Relaxed surfaces of Sc5CN4 (I4/m)

Miller indices refer to the conventional cell with roughly a = 7.2 Å, c = 4.5 Å. A slab's termination, or an adsorbate's site, needn't be the most stable one. Unless it was free, the lattice is the bulk crystal's, which may come from another functional.

A (310) slab (4 C, 16 N and 20 Sc atoms), relaxed in RPBE:
40
Lattice="4.5554 0 0 2.2777 11.4783 0 0 0 21.8625" pbc="T T F"
C 2.278 2.296 7.449
Sc 4.555 2.292 7.514
N 4.555 4.609 7.541
Sc 2.278 4.665 7.545
N 2.278 6.878 7.539
Sc 2.278 9.168 7.525
N 4.555 9.18 7.533
N 2.278 11.474 7.539
Sc 4.555 6.908 7.597
Sc 4.555 11.406 7.568
N 2.278 0.006 9.786
Sc 4.555 0.035 9.77
Sc 2.278 2.306 9.815
N 4.555 2.287 9.752
N 2.278 4.596 9.755
Sc 4.555 4.57 9.754
Sc 2.278 6.863 9.805
N 4.555 6.895 9.763
C 2.278 9.18 9.776
Sc 4.555 9.18 9.802
Sc 4.555 11.468 12.048
N 4.555 0.009 12.111
N 2.278 2.29 12.076
Sc 4.555 2.26 12.093
Sc 2.278 4.594 12.06
C 4.555 4.593 12.086
N 2.278 6.879 12.099
Sc 4.555 6.91 12.057
Sc 2.278 9.204 12.108
N 4.555 9.178 12.108
Sc 4.555 0.004 14.348
N 4.555 2.3 14.323
Sc 2.278 2.368 14.295
N 2.278 4.594 14.329
Sc 4.555 4.606 14.337
Sc 2.278 6.866 14.266
N 4.555 6.896 14.324
Sc 4.555 9.109 14.318
N 2.278 9.165 14.321
C 2.278 0 14.413

A (310) slab with N added as an adsorbate (8 C, 33 N and 40 Sc atoms), relaxed in RPBE with the first 40 atoms held:
81
Lattice="9.1109 0 0 2.2777 11.4783 0 0 0 21.8625" pbc="T T F"
C 2.278 2.296 6.199
C 6.833 2.296 6.199
Sc 4.555 2.292 6.264
Sc 9.111 2.292 6.264
N 4.555 4.609 6.291
N 9.111 4.609 6.291
Sc 2.278 4.665 6.295
Sc 6.833 4.665 6.295
N 2.278 6.878 6.289
Sc 4.555 6.908 6.347
N 6.833 6.878 6.289
Sc 9.111 6.908 6.347
Sc 2.278 9.168 6.275
N 4.555 9.18 6.283
Sc 6.833 9.168 6.275
N 9.111 9.18 6.283
Sc 4.555 11.406 6.318
Sc 9.111 11.406 6.318
N 2.278 11.474 6.289
N 6.833 11.474 6.289
N 2.278 0.006 8.536
Sc 4.555 0.035 8.52
N 6.833 0.006 8.536
Sc 9.111 0.035 8.52
N 4.555 2.287 8.502
N 9.111 2.287 8.502
N 2.278 4.596 8.505
Sc 4.555 4.57 8.504
N 6.833 4.596 8.505
Sc 9.111 4.57 8.504
N 4.555 6.895 8.513
N 9.111 6.895 8.513
C 2.278 9.18 8.526
C 6.833 9.18 8.526
Sc 2.278 2.306 8.565
Sc 6.833 2.306 8.565
Sc 2.278 6.863 8.555
Sc 6.833 6.863 8.555
Sc 4.555 9.18 8.552
Sc 9.111 9.18 8.552
Sc 4.556 11.464 10.652
N 6.833 2.281 10.825
Sc 2.277 4.618 10.792
C 4.553 4.599 10.828
Sc 6.834 4.586 10.798
C 9.114 4.593 10.825
N 2.279 6.873 10.85
Sc 4.56 6.875 10.791
N 6.832 6.882 10.844
Sc 9.107 6.912 10.797
Sc 9.111 11.467 10.813
N 0.049 0.006 10.908
N 4.507 0.006 10.908
N 2.278 2.24 10.877
Sc 4.541 2.268 10.866
Sc 9.125 2.267 10.865
Sc 2.292 9.203 10.878
N 4.555 9.224 10.911
Sc 6.818 9.203 10.877
N 9.111 9.185 10.858
Sc 6.833 2.35 13.032
Sc 2.239 6.853 13.014
Sc 6.869 6.852 13.007
Sc 4.706 0.011 13.115
C 6.834 0.004 13.134
Sc 8.961 0.012 13.115
N 4.539 2.303 13.069
N 9.126 2.304 13.068
Sc 2.278 2.539 13.09
N 2.273 4.612 13.09
Sc 4.593 4.616 13.074
N 6.837 4.602 13.07
Sc 9.075 4.612 13.07
N 4.559 6.862 13.087
N 9.109 6.888 13.064
Sc 4.555 8.927 13.112
Sc 9.11 9.127 13.056
N 2.296 9.155 13.074
N 6.816 9.158 13.073
N 2.274 0.628 14.42
C 4.554 10.92 14.43

A (310) slab with O added as an adsorbate (8 C, 32 N, 1 O and 40 Sc atoms), relaxed in RPBE with the first 40 atoms held:
81
Lattice="9.1109 0 0 2.2777 11.4783 0 0 0 21.8625" pbc="T T F"
C 2.278 2.296 6.199
C 6.833 2.296 6.199
Sc 4.555 2.292 6.264
Sc 9.111 2.292 6.264
N 4.555 4.609 6.291
N 9.111 4.609 6.291
Sc 2.278 4.665 6.295
Sc 6.833 4.665 6.295
N 2.278 6.878 6.289
Sc 4.555 6.908 6.347
N 6.833 6.878 6.289
Sc 9.111 6.908 6.347
Sc 2.278 9.168 6.275
N 4.555 9.18 6.283
Sc 6.833 9.168 6.275
N 9.111 9.18 6.283
Sc 4.555 11.406 6.318
Sc 9.111 11.406 6.318
N 2.278 11.474 6.289
N 6.833 11.474 6.289
N 2.278 0.006 8.536
Sc 4.555 0.035 8.52
N 6.833 0.006 8.536
Sc 9.111 0.035 8.52
N 4.555 2.287 8.502
N 9.111 2.287 8.502
N 2.278 4.596 8.505
Sc 4.555 4.57 8.504
N 6.833 4.596 8.505
Sc 9.111 4.57 8.504
N 4.555 6.895 8.513
N 9.111 6.895 8.513
C 2.278 9.18 8.526
C 6.833 9.18 8.526
Sc 2.278 2.306 8.565
Sc 6.833 2.306 8.565
Sc 2.278 6.863 8.555
Sc 6.833 6.863 8.555
Sc 4.555 9.18 8.552
Sc 9.111 9.18 8.552
N 2.278 2.285 10.846
Sc 4.563 2.27 10.825
N 6.825 2.288 10.826
Sc 9.091 2.264 10.834
Sc 2.277 4.594 10.816
C 4.556 4.585 10.844
Sc 6.832 4.592 10.82
C 9.12 4.596 10.826
N 2.284 6.88 10.845
Sc 4.556 6.908 10.805
N 6.832 6.896 10.837
Sc 9.115 6.913 10.796
Sc 2.28 9.203 10.847
Sc 6.833 9.187 10.842
Sc 4.553 11.468 10.803
Sc 9.111 11.47 10.805
N 4.549 0.017 10.874
N 9.109 0.011 10.856
N 4.555 9.176 10.859
N 9.114 9.178 10.85
Sc 2.175 2.373 13.047
N 6.904 4.658 13.026
Sc 2.271 6.873 13.014
Sc 6.846 6.869 13.006
N 4.505 2.26 13.062
N 9.105 2.313 13.08
Sc 6.856 2.377 13.104
N 2.278 4.606 13.084
Sc 9.102 4.637 13.075
Sc 4.545 4.651 13.131
N 4.561 6.9 13.081
N 9.127 6.914 13.063
Sc 4.547 9.1 13.064
Sc 9.123 9.111 13.055
N 2.286 9.168 13.067
N 6.837 9.17 13.063
Sc 6.836 11.38 13.094
Sc 11.379 11.466 13.091
C 2.274 0.004 13.171
C 9.115 11.471 13.156
O 5.036 2.826 14.27

A (310) slab with O added as an adsorbate (8 C, 32 N, 1 O and 40 Sc atoms), relaxed in RPBE with the first 40 atoms held:
81
Lattice="9.1109 0 0 2.2777 11.4783 0 0 0 21.8625" pbc="T T F"
C 2.278 2.296 6.199
C 6.833 2.296 6.199
Sc 4.555 2.292 6.264
Sc 9.111 2.292 6.264
N 4.555 4.609 6.291
N 9.111 4.609 6.291
Sc 2.278 4.665 6.295
Sc 6.833 4.665 6.295
N 2.278 6.878 6.289
Sc 4.555 6.908 6.347
N 6.833 6.878 6.289
Sc 9.111 6.908 6.347
Sc 2.278 9.168 6.275
N 4.555 9.18 6.283
Sc 6.833 9.168 6.275
N 9.111 9.18 6.283
Sc 4.555 11.406 6.318
Sc 9.111 11.406 6.318
N 2.278 11.474 6.289
N 6.833 11.474 6.289
N 2.278 0.006 8.536
Sc 4.555 0.035 8.52
N 6.833 0.006 8.536
Sc 9.111 0.035 8.52
N 4.555 2.287 8.502
N 9.111 2.287 8.502
N 2.278 4.596 8.505
Sc 4.555 4.57 8.504
N 6.833 4.596 8.505
Sc 9.111 4.57 8.504
N 4.555 6.895 8.513
N 9.111 6.895 8.513
C 2.278 9.18 8.526
C 6.833 9.18 8.526
Sc 2.278 2.306 8.565
Sc 6.833 2.306 8.565
Sc 2.278 6.863 8.555
Sc 6.833 6.863 8.555
Sc 4.555 9.18 8.552
Sc 9.111 9.18 8.552
Sc 4.555 11.466 10.654
Sc 4.543 2.274 10.842
N 6.833 2.283 10.844
Sc 9.123 2.275 10.842
Sc 2.274 4.622 10.781
C 4.554 4.593 10.84
Sc 6.836 4.584 10.798
C 9.112 4.587 10.84
Sc 4.561 6.871 10.778
Sc 9.105 6.905 10.792
Sc 9.111 11.469 10.792
N 0.04 0.004 10.899
N 4.516 0.005 10.898
N 2.278 2.244 10.87
N 2.278 6.881 10.86
N 6.833 6.889 10.86
Sc 2.288 9.203 10.852
N 4.555 9.219 10.91
Sc 6.823 9.202 10.853
N 9.111 9.182 10.876
Sc 6.834 2.36 13.035
Sc 2.278 2.54 13.039
Sc 6.861 6.848 13.009
Sc 2.247 6.855 13.01
Sc 4.709 0.004 13.085
C 6.833 0.008 13.134
Sc 8.956 0.005 13.086
N 4.498 2.264 13.106
N 9.169 2.261 13.108
N 2.276 4.614 13.091
Sc 4.582 4.626 13.065
N 6.834 4.596 13.093
Sc 9.085 4.628 13.064
N 4.557 6.881 13.077
N 9.111 6.9 13.081
Sc 4.556 8.944 13.066
Sc 9.11 9.12 13.055
N 2.328 9.197 13.109
N 6.782 9.2 13.109
C 2.279 0.019 14.131
O 4.554 11.467 15.313

A (310) slab with H added as an adsorbate (8 C, 1 H, 32 N and 40 Sc atoms), relaxed in RPBE with the first 40 atoms held:
81
Lattice="9.1109 0 0 2.2777 11.4783 0 0 0 21.8625" pbc="T T F"
C 2.278 2.296 6.199
C 6.833 2.296 6.199
Sc 4.555 2.292 6.264
Sc 9.111 2.292 6.264
N 4.555 4.609 6.291
N 9.111 4.609 6.291
Sc 2.278 4.665 6.295
Sc 6.833 4.665 6.295
N 2.278 6.878 6.289
Sc 4.555 6.908 6.347
N 6.833 6.878 6.289
Sc 9.111 6.908 6.347
Sc 2.278 9.168 6.275
N 4.555 9.18 6.283
Sc 6.833 9.168 6.275
N 9.111 9.18 6.283
Sc 4.555 11.406 6.318
Sc 9.111 11.406 6.318
N 2.278 11.474 6.289
N 6.833 11.474 6.289
N 2.278 0.006 8.536
Sc 4.555 0.035 8.52
N 6.833 0.006 8.536
Sc 9.111 0.035 8.52
N 4.555 2.287 8.502
N 9.111 2.287 8.502
N 2.278 4.596 8.505
Sc 4.555 4.57 8.504
N 6.833 4.596 8.505
Sc 9.111 4.57 8.504
N 4.555 6.895 8.513
N 9.111 6.895 8.513
C 2.278 9.18 8.526
C 6.833 9.18 8.526
Sc 2.278 2.306 8.565
Sc 6.833 2.306 8.565
Sc 2.278 6.863 8.555
Sc 6.833 6.863 8.555
Sc 4.555 9.18 8.552
Sc 9.111 9.18 8.552
N 2.278 2.281 10.839
Sc 4.561 2.272 10.836
N 6.834 2.29 10.822
Sc 9.106 2.27 10.837
Sc 2.278 4.605 10.803
C 4.555 4.595 10.829
Sc 6.833 4.596 10.807
C 9.111 4.595 10.831
N 2.278 6.881 10.845
Sc 4.557 6.9 10.8
N 6.834 6.882 10.845
Sc 9.109 6.909 10.803
Sc 4.556 11.468 10.821
Sc 9.111 11.467 10.796
N 0.01 0.009 10.869
N 4.545 0.008 10.867
Sc 2.274 9.196 10.853
N 4.556 9.187 10.872
Sc 6.837 9.196 10.853
N 9.111 9.179 10.857
Sc 2.279 2.407 13.018
Sc 6.833 2.367 13.041
Sc 2.273 6.865 13.013
Sc 6.839 6.866 13.014
Sc 4.556 9.073 13.045
Sc 4.597 0.005 13.068
C 6.833 0.004 13.142
Sc 9.068 0.005 13.07
N 4.561 2.313 13.067
N 9.107 2.314 13.067
N 2.278 4.603 13.077
Sc 4.562 4.608 13.077
N 6.834 4.601 13.08
Sc 9.105 4.608 13.08
N 4.556 6.891 13.067
N 9.111 6.895 13.069
Sc 9.111 9.113 13.064
N 2.274 9.155 13.072
N 6.836 9.156 13.072
C 2.278 0.006 13.215
H 2.298 0.008 14.346

A (310) slab with OH added as an adsorbate (8 C, 1 H, 32 N, 1 O and 40 Sc atoms), relaxed in RPBE with the first 40 atoms held:
82
Lattice="9.1109 0 0 2.2777 11.4783 0 0 0 21.8625" pbc="T T F"
C 2.278 2.296 6.199
C 6.833 2.296 6.199
Sc 4.555 2.292 6.264
Sc 9.111 2.292 6.264
N 4.555 4.609 6.291
N 9.111 4.609 6.291
Sc 2.278 4.665 6.295
Sc 6.833 4.665 6.295
N 2.278 6.878 6.289
Sc 4.555 6.908 6.347
N 6.833 6.878 6.289
Sc 9.111 6.908 6.347
Sc 2.278 9.168 6.275
N 4.555 9.18 6.283
Sc 6.833 9.168 6.275
N 9.111 9.18 6.283
Sc 4.555 11.406 6.318
Sc 9.111 11.406 6.318
N 2.278 11.474 6.289
N 6.833 11.474 6.289
N 2.278 0.006 8.536
Sc 4.555 0.035 8.52
N 6.833 0.006 8.536
Sc 9.111 0.035 8.52
N 4.555 2.287 8.502
N 9.111 2.287 8.502
N 2.278 4.596 8.505
Sc 4.555 4.57 8.504
N 6.833 4.596 8.505
Sc 9.111 4.57 8.504
N 4.555 6.895 8.513
N 9.111 6.895 8.513
C 2.278 9.18 8.526
C 6.833 9.18 8.526
Sc 2.278 2.306 8.565
Sc 6.833 2.306 8.565
Sc 2.278 6.863 8.555
Sc 6.833 6.863 8.555
Sc 4.555 9.18 8.552
Sc 9.111 9.18 8.552
Sc 4.56 2.272 10.837
N 6.838 2.292 10.822
Sc 9.113 2.271 10.839
Sc 2.28 4.613 10.799
C 4.557 4.599 10.831
Sc 6.836 4.597 10.805
C 9.113 4.595 10.831
N 2.278 6.876 10.838
Sc 4.559 6.905 10.798
N 6.834 6.886 10.845
Sc 9.107 6.91 10.798
Sc 4.541 11.447 10.802
Sc 9.12 11.471 10.794
N 0.01 0.012 10.863
N 4.54 0.011 10.879
N 2.282 2.269 10.851
Sc 2.277 9.196 10.856
N 4.555 9.19 10.865
Sc 6.834 9.2 10.856
N 9.104 9.181 10.852
Sc 2.288 2.441 13.02
Sc 6.835 2.371 13.037
Sc 2.267 6.875 13.006
Sc 6.846 6.869 13.012
N 2.246 9.131 13.036
Sc 4.638 0.006 13.066
C 6.847 0.011 13.145
Sc 9.063 0.015 13.084
N 4.574 2.321 13.066
N 9.128 2.31 13.078
N 2.283 4.606 13.081
Sc 4.57 4.619 13.076
N 6.84 4.607 13.079
Sc 9.104 4.617 13.078
N 4.557 6.904 13.069
N 9.103 6.891 13.067
Sc 4.561 9.062 13.076
Sc 9.125 9.115 13.056
N 6.817 9.17 13.079
C 2.298 0.045 13.283
O 4.061 10.873 14.558
H 4.453 11.315 15.328

A (310) slab with O added as an adsorbate (8 C, 32 N, 1 O and 40 Sc atoms), relaxed in r2SCAN with the first 40 atoms held:
81
Lattice="9.0163 0 0 2.2541 11.3655 0 0 0 21.7995" pbc="T T F"
C 2.254 2.273 6.204
C 6.762 2.273 6.204
Sc 4.508 2.27 6.259
Sc 9.016 2.27 6.259
Sc 2.254 4.62 6.287
N 4.508 4.564 6.297
Sc 6.762 4.62 6.287
N 9.016 4.564 6.297
N 2.254 6.812 6.297
Sc 4.508 6.839 6.342
N 6.762 6.812 6.297
Sc 9.016 6.839 6.342
Sc 2.254 9.078 6.268
N 4.508 9.087 6.295
Sc 6.762 9.078 6.268
N 9.016 9.087 6.295
Sc 4.508 11.292 6.315
Sc 9.016 11.292 6.315
N 2.254 11.361 6.297
N 6.762 11.361 6.297
N 2.254 0.005 8.516
Sc 4.508 0.039 8.499
N 6.762 0.005 8.516
Sc 9.016 0.039 8.499
Sc 2.254 2.285 8.546
N 4.508 2.265 8.48
Sc 6.762 2.285 8.546
N 9.016 2.265 8.48
N 2.254 4.549 8.486
Sc 4.508 4.525 8.481
N 6.762 4.549 8.486
Sc 9.016 4.525 8.481
Sc 2.254 6.791 8.536
N 4.508 6.827 8.495
Sc 6.762 6.791 8.536
N 9.016 6.827 8.495
C 2.254 9.09 8.503
Sc 4.508 9.09 8.532
C 6.762 9.09 8.503
Sc 9.016 9.09 8.532
N 4.503 0.013 10.827
N 9.014 0.01 10.816
Sc 4.514 2.241 10.78
Sc 8.997 2.238 10.794
N 2.253 2.263 10.8
N 6.754 2.266 10.779
Sc 2.254 4.547 10.774
C 4.508 4.541 10.8
Sc 6.761 4.546 10.774
C 9.024 4.55 10.786
N 2.26 6.812 10.803
Sc 4.509 6.844 10.763
N 6.762 6.827 10.794
Sc 9.02 6.848 10.754
Sc 2.256 9.112 10.809
N 4.508 9.088 10.817
Sc 6.762 9.099 10.803
N 9.02 9.089 10.809
Sc 4.505 11.354 10.759
Sc 9.016 11.357 10.76
Sc 6.773 6.801 12.947
N 4.464 2.237 12.963
N 9.008 2.293 13.007
Sc 2.162 2.351 12.989
Sc 6.772 2.358 13.043
N 2.256 4.558 13.012
N 6.82 4.607 12.956
Sc 9.007 4.587 13.019
Sc 2.25 6.803 12.956
N 4.514 6.83 13.009
N 9.031 6.841 12.992
Sc 4.501 9.011 13.008
Sc 9.027 9.02 12.999
N 2.263 9.079 12.998
N 6.767 9.08 12.992
Sc 6.766 11.277 13.035
Sc 11.259 11.356 13.035
C 2.254 0.011 13.105
Sc 4.505 4.598 13.072
C 9.016 11.364 13.091
O 4.965 2.787 14.181

A (310) slab with O added as an adsorbate (8 C, 32 N, 1 O and 40 Sc atoms), relaxed in r2SCAN with the first 40 atoms held:
81
Lattice="9.0163 0 0 2.2541 11.3655 0 0 0 21.7995" pbc="T T F"
C 2.254 2.273 6.204
C 6.762 2.273 6.204
Sc 4.508 2.27 6.259
Sc 9.016 2.27 6.259
Sc 2.254 4.62 6.287
N 4.508 4.564 6.297
Sc 6.762 4.62 6.287
N 9.016 4.564 6.297
N 2.254 6.812 6.297
Sc 4.508 6.839 6.342
N 6.762 6.812 6.297
Sc 9.016 6.839 6.342
Sc 2.254 9.078 6.268
N 4.508 9.087 6.295
Sc 6.762 9.078 6.268
N 9.016 9.087 6.295
Sc 4.508 11.292 6.315
Sc 9.016 11.292 6.315
N 2.254 11.361 6.297
N 6.762 11.361 6.297
N 2.254 0.005 8.516
Sc 4.508 0.039 8.499
N 6.762 0.005 8.516
Sc 9.016 0.039 8.499
Sc 2.254 2.285 8.546
N 4.508 2.265 8.48
Sc 6.762 2.285 8.546
N 9.016 2.265 8.48
N 2.254 4.549 8.486
Sc 4.508 4.525 8.481
N 6.762 4.549 8.486
Sc 9.016 4.525 8.481
Sc 2.254 6.791 8.536
N 4.508 6.827 8.495
Sc 6.762 6.791 8.536
N 9.016 6.827 8.495
C 2.254 9.09 8.503
Sc 4.508 9.09 8.532
C 6.762 9.09 8.503
Sc 9.016 9.09 8.532
Sc 9.012 11.354 10.748
N 4.504 0.012 10.814
N 9.015 0.002 10.804
Sc 4.5 2.237 10.804
Sc 9.018 2.232 10.798
N 2.251 2.269 10.772
N 6.755 2.267 10.774
Sc 2.251 4.535 10.753
Sc 6.77 4.546 10.766
C 9.02 4.55 10.802
C 4.508 4.555 10.811
N 2.259 6.819 10.812
Sc 4.51 6.847 10.768
N 6.768 6.813 10.806
Sc 9.018 6.845 10.769
Sc 2.256 9.123 10.806
N 4.512 9.093 10.816
Sc 6.762 9.115 10.811
N 9.015 9.093 10.813
Sc 4.508 11.362 10.755
N 2.279 4.587 12.919
Sc 4.503 0.012 13.036
Sc 9.011 0.006 13.027
N 8.968 2.232 12.96
Sc 2.236 2.332 13.038
N 4.504 2.286 13.005
Sc 6.766 2.327 12.973
Sc 4.583 4.555 13.036
N 6.763 4.551 13.018
N 4.514 6.83 13.01
Sc 6.77 6.814 12.96
N 9.021 6.832 13.004
Sc 2.256 6.881 12.952
Sc 4.519 9.035 13.008
Sc 9.006 9.031 13.005
N 2.256 9.067 12.994
N 6.765 9.072 12.998
C 2.252 -0.001 13.098
Sc 9.001 4.548 13.07
C 9.006 11.356 13.087
O 1.823 4.116 14.203

A (310) slab with O added as an adsorbate (8 C, 32 N, 1 O and 40 Sc atoms), relaxed in r2SCAN with the first 40 atoms held:
81
Lattice="9.0163 0 0 2.2541 11.3655 0 0 0 21.7995" pbc="T T F"
C 2.254 2.273 6.204
C 6.762 2.273 6.204
Sc 4.508 2.27 6.259
Sc 9.016 2.27 6.259
Sc 2.254 4.62 6.287
N 4.508 4.564 6.297
Sc 6.762 4.62 6.287
N 9.016 4.564 6.297
N 2.254 6.812 6.297
Sc 4.508 6.839 6.342
N 6.762 6.812 6.297
Sc 9.016 6.839 6.342
Sc 2.254 9.078 6.268
N 4.508 9.087 6.295
Sc 6.762 9.078 6.268
N 9.016 9.087 6.295
Sc 4.508 11.292 6.315
Sc 9.016 11.292 6.315
N 2.254 11.361 6.297
N 6.762 11.361 6.297
N 2.254 0.005 8.516
Sc 4.508 0.039 8.499
N 6.762 0.005 8.516
Sc 9.016 0.039 8.499
Sc 2.254 2.285 8.546
N 4.508 2.265 8.48
Sc 6.762 2.285 8.546
N 9.016 2.265 8.48
N 2.254 4.549 8.486
Sc 4.508 4.525 8.481
N 6.762 4.549 8.486
Sc 9.016 4.525 8.481
Sc 2.254 6.791 8.536
N 4.508 6.827 8.495
Sc 6.762 6.791 8.536
N 9.016 6.827 8.495
C 2.254 9.09 8.503
Sc 4.508 9.09 8.532
C 6.762 9.09 8.503
Sc 9.016 9.09 8.532
Sc 6.76 4.572 10.747
Sc 4.505 6.84 10.748
Sc 9.02 6.823 10.741
Sc 9.017 11.348 10.671
Sc 4.508 11.356 10.736
N 4.531 0.008 10.844
N 8.994 0.009 10.845
Sc 4.513 2.249 10.793
N 6.762 2.229 10.814
Sc 9.011 2.248 10.795
N 2.253 2.266 10.788
Sc 2.256 4.544 10.76
C 4.51 4.543 10.796
C 9.015 4.551 10.8
N 2.253 6.819 10.804
N 6.764 6.813 10.804
Sc 2.249 9.106 10.815
N 4.508 9.091 10.816
Sc 6.768 9.106 10.815
N 9.017 9.116 10.852
Sc 2.277 6.794 12.947
Sc 6.739 6.799 12.949
Sc 2.254 2.346 12.972
N 4.542 2.254 13.023
N 8.981 2.257 13.023
Sc 6.761 2.479 12.967
N 2.255 4.552 13.009
Sc 4.491 4.582 13.014
N 6.762 4.569 13.008
Sc 9.034 4.582 13.017
N 4.509 6.821 13.001
N 9.018 6.821 13.006
Sc 9.018 8.896 13.021
Sc 4.507 9.02 12.99
N 2.239 9.082 13.004
N 6.782 9.083 13.004
Sc 2.397 11.362 13.015
Sc 6.62 11.364 13.014
C 2.254 0.009 13.061
C 6.763 0.079 13.5
O 9.046 10.776 14.515

A (310) slab with N4Sc10 beyond the crystal's formula (8 C, 36 N and 50 Sc atoms), relaxed in r2SCAN:
94
Lattice="9.0163 0 0 -2.2541 11.3655 0 0 0 24.0726" pbc="T T F"
Sc -0.111 2.137 7.538
C 6.76 2.267 7.461
Sc 4.618 2.409 7.537
N 4.502 4.577 7.523
N 2.251 6.802 7.534
N 6.78 6.8 7.546
N -0.001 9.078 7.498
N 4.496 9.078 7.507
N -2.245 11.35 7.516
Sc 6.671 4.601 7.574
Sc 2.386 4.739 7.56
Sc 4.557 6.869 7.624
Sc -0.036 6.961 7.607
Sc 2.289 8.939 7.555
Sc 6.716 9.037 7.577
Sc -0.141 11.155 7.574
Sc 4.611 11.297 7.582
N 2.251 4.53 9.648
N 2.255 0.033 9.66
N 6.751 0.013 9.716
N 0.021 2.277 9.68
N 4.486 2.27 9.67
N 6.775 4.546 9.712
N 0.001 6.795 9.724
C 2.252 9.101 9.724
Sc 6.759 2.27 9.761
Sc 0.006 4.535 9.834
Sc 4.505 4.554 9.804
Sc 2.248 6.823 9.825
N 4.513 6.803 9.753
Sc 6.772 6.814 9.807
Sc 0.005 9.093 9.819
Sc 4.501 9.098 9.799
C 6.761 9.085 9.77
Sc 6.763 11.354 9.817
Sc 4.503 0.009 9.86
Sc 2.256 2.273 9.858
N -0.001 0.007 12.016
N 4.508 0.006 11.992
Sc 6.764 0.005 12.029
Sc -0.009 2.264 12.032
N 2.251 2.259 11.981
Sc 4.515 2.277 12.049
N 6.764 2.256 12.021
C 0 4.546 12.036
C 4.508 4.546 12.036
Sc 6.756 4.536 12.011
Sc 0.009 6.828 12.041
Sc 4.501 6.816 12.024
Sc 2.252 9.087 12.043
Sc 6.765 9.095 12.014
Sc 2.26 4.557 12.061
N 2.252 6.836 12.052
N 6.765 6.833 12.091
N 0.001 9.085 12.056
N 4.509 9.086 12.08
Sc -0.003 11.363 12.059
Sc 6.768 2.269 14.248
Sc -0.006 4.557 14.239
Sc 6.761 6.819 14.214
Sc 4.513 9.083 14.212
C 2.255 0.007 14.302
Sc 9.011 -0.001 14.253
N -0.001 2.297 14.348
Sc 2.245 2.279 14.265
N 4.503 2.289 14.32
Sc 4.511 4.539 14.268
Sc 2.257 6.823 14.311
Sc -0.001 9.104 14.256
Sc 2.261 11.36 14.273
C 4.51 11.357 14.348
N 2.242 4.546 14.361
N 6.766 4.562 14.425
N -0.021 6.815 14.392
N 4.53 6.823 14.403
N 2.266 9.08 14.357
N 6.761 9.059 14.412
Sc 4.459 2.223 16.448
Sc 2.3 0.055 16.496
Sc 6.727 0.153 16.518
Sc 0.036 2.131 16.465
N 2.236 2.292 16.526
N 6.765 2.29 16.539
Sc 6.63 4.353 16.512
Sc 2.346 4.491 16.498
N 4.514 4.516 16.549
Sc 4.398 6.684 16.535
Sc 0.111 6.955 16.535
Sc 2.151 9.161 16.49
Sc 6.904 9.303 16.498
N 0.001 0.015 16.574
N 4.52 0.014 16.565
C 2.256 6.825 16.611
N -0.009 9.108 16.556

A (310) slab with N6Sc10 beyond the crystal's formula (8 C, 38 N and 50 Sc atoms), relaxed in r2SCAN:
96
Lattice="9.0163 0 0 2.2541 11.3655 0 0 0 24.0726" pbc="T T F"
C 6.779 2.239 7.46
Sc 4.629 2.323 7.548
Sc 8.891 2.5 7.525
N 4.473 4.546 7.514
N 9.042 4.574 7.51
Sc 2.243 8.875 7.541
N 4.499 9.078 7.479
N 9.045 9.093 7.489
N 6.739 11.351 7.511
Sc 6.727 4.612 7.578
Sc 2.272 4.739 7.577
N 2.259 6.801 7.561
Sc 4.551 6.811 7.615
N 6.764 6.804 7.565
Sc 8.976 6.811 7.614
Sc 6.796 8.998 7.56
Sc 4.699 11.139 7.568
Sc 8.829 11.313 7.569
N 2.247 0.039 9.652
N 6.773 0.013 9.711
N 4.477 2.272 9.694
N 9.036 2.268 9.663
N 2.252 4.52 9.673
N 6.758 4.541 9.73
N 4.51 6.805 9.748
C 2.259 9.115 9.709
Sc 4.498 0.006 9.809
Sc 6.778 2.267 9.768
Sc 4.498 4.531 9.78
Sc 9.023 4.554 9.79
Sc 2.258 6.816 9.836
Sc 6.761 6.813 9.81
N 9.018 6.799 9.753
Sc 4.506 9.074 9.795
C 6.765 9.083 9.762
Sc 9.026 9.106 9.768
Sc 0.009 0.014 9.892
Sc 2.245 2.269 9.888
N 4.509 0 12.015
Sc 6.752 0.004 12.029
N 9.015 0.002 11.991
N 6.763 2.247 12.023
N 2.249 2.254 11.987
Sc 4.515 2.282 12.039
C 4.508 4.546 12.036
Sc 6.759 4.537 12.003
C 9.016 4.546 12.036
N 2.254 6.846 12.049
Sc 4.501 6.81 12.033
Sc 9.024 6.808 12.008
Sc 2.265 9.089 12.043
Sc 6.755 9.106 11.998
Sc 9.009 2.284 12.064
Sc 2.257 4.555 12.07
N 6.767 6.838 12.085
N 4.507 9.092 12.058
N 9.018 9.09 12.081
Sc 4.515 11.352 12.074
Sc 6.759 2.276 14.236
Sc 6.771 6.823 14.185
Sc 9.008 9.078 14.181
C 2.251 0.01 14.31
Sc 4.51 0.019 14.278
Sc 2.255 2.279 14.263
N 4.507 2.287 14.325
N 9.014 2.294 14.32
Sc 9.01 4.538 14.283
N 2.258 4.551 14.342
Sc 4.518 4.561 14.293
Sc 2.239 6.826 14.305
Sc 4.518 9.086 14.264
Sc 11.261 11.352 14.305
N 6.764 4.573 14.399
N 4.539 6.82 14.379
N 8.996 6.825 14.41
N 2.243 9.079 14.362
N 6.77 9.053 14.421
C 9.012 11.343 14.364
Sc 2.22 0.095 16.512
Sc 6.774 0.217 16.532
N 2.253 2.288 16.508
Sc 4.465 2.282 16.458
N 6.758 2.292 16.511
Sc 9.057 2.282 16.459
Sc 6.744 4.353 16.495
Sc 2.289 4.481 16.494
Sc 9.141 6.592 16.548
Sc 4.388 6.77 16.525
Sc 2.442 9.145 16.503
Sc 6.571 9.319 16.505
N 4.518 0.014 16.594
N 8.987 0 16.584
N 4.543 4.546 16.558
N 8.991 4.518 16.562
C 2.237 6.853 16.613
N 4.531 9.107 16.562
